Relaxed surfaces of ScGeAl2 (I4/mmm)

Miller indices refer to the conventional cell with roughly a = 4.0 Å, c = 8.8 Å. A slab's termination, or an adsorbate's site, needn't be the most stable one. Unless it was free, the lattice is the bulk crystal's, which may come from another functional.

A (001) slab (6 Al, 3 Ge and 3 Sc atoms), relaxed in r2SCAN with the first 4 atoms held:
12
Lattice="3.8773 0 0 0 3.8773 0 0 0 26.4251" pbc="T T F"
Al 1.939 0 12.06
Al 0 1.939 12.06
Sc 0 0 14.365
Ge 1.939 1.939 14.365
Al 1.939 0 7.39
Al 0 1.939 7.39
Ge 0 0 9.534
Sc 1.939 1.939 9.731
Al 1.939 0 16.722
Al 0 1.939 16.722
Ge 0 0 18.962
Sc 1.939 1.939 19.034
